Relaxed crystal structures

CeO (Fm-3m), relaxed in r2SCAN+rVV10:
{"group": "Fm-3m", "cell": {"a": 4.987}, "sites": [["Ce", "4a", 0, 0, 0], ["O", "4b", 0.5, 0.5, 0.5]]}
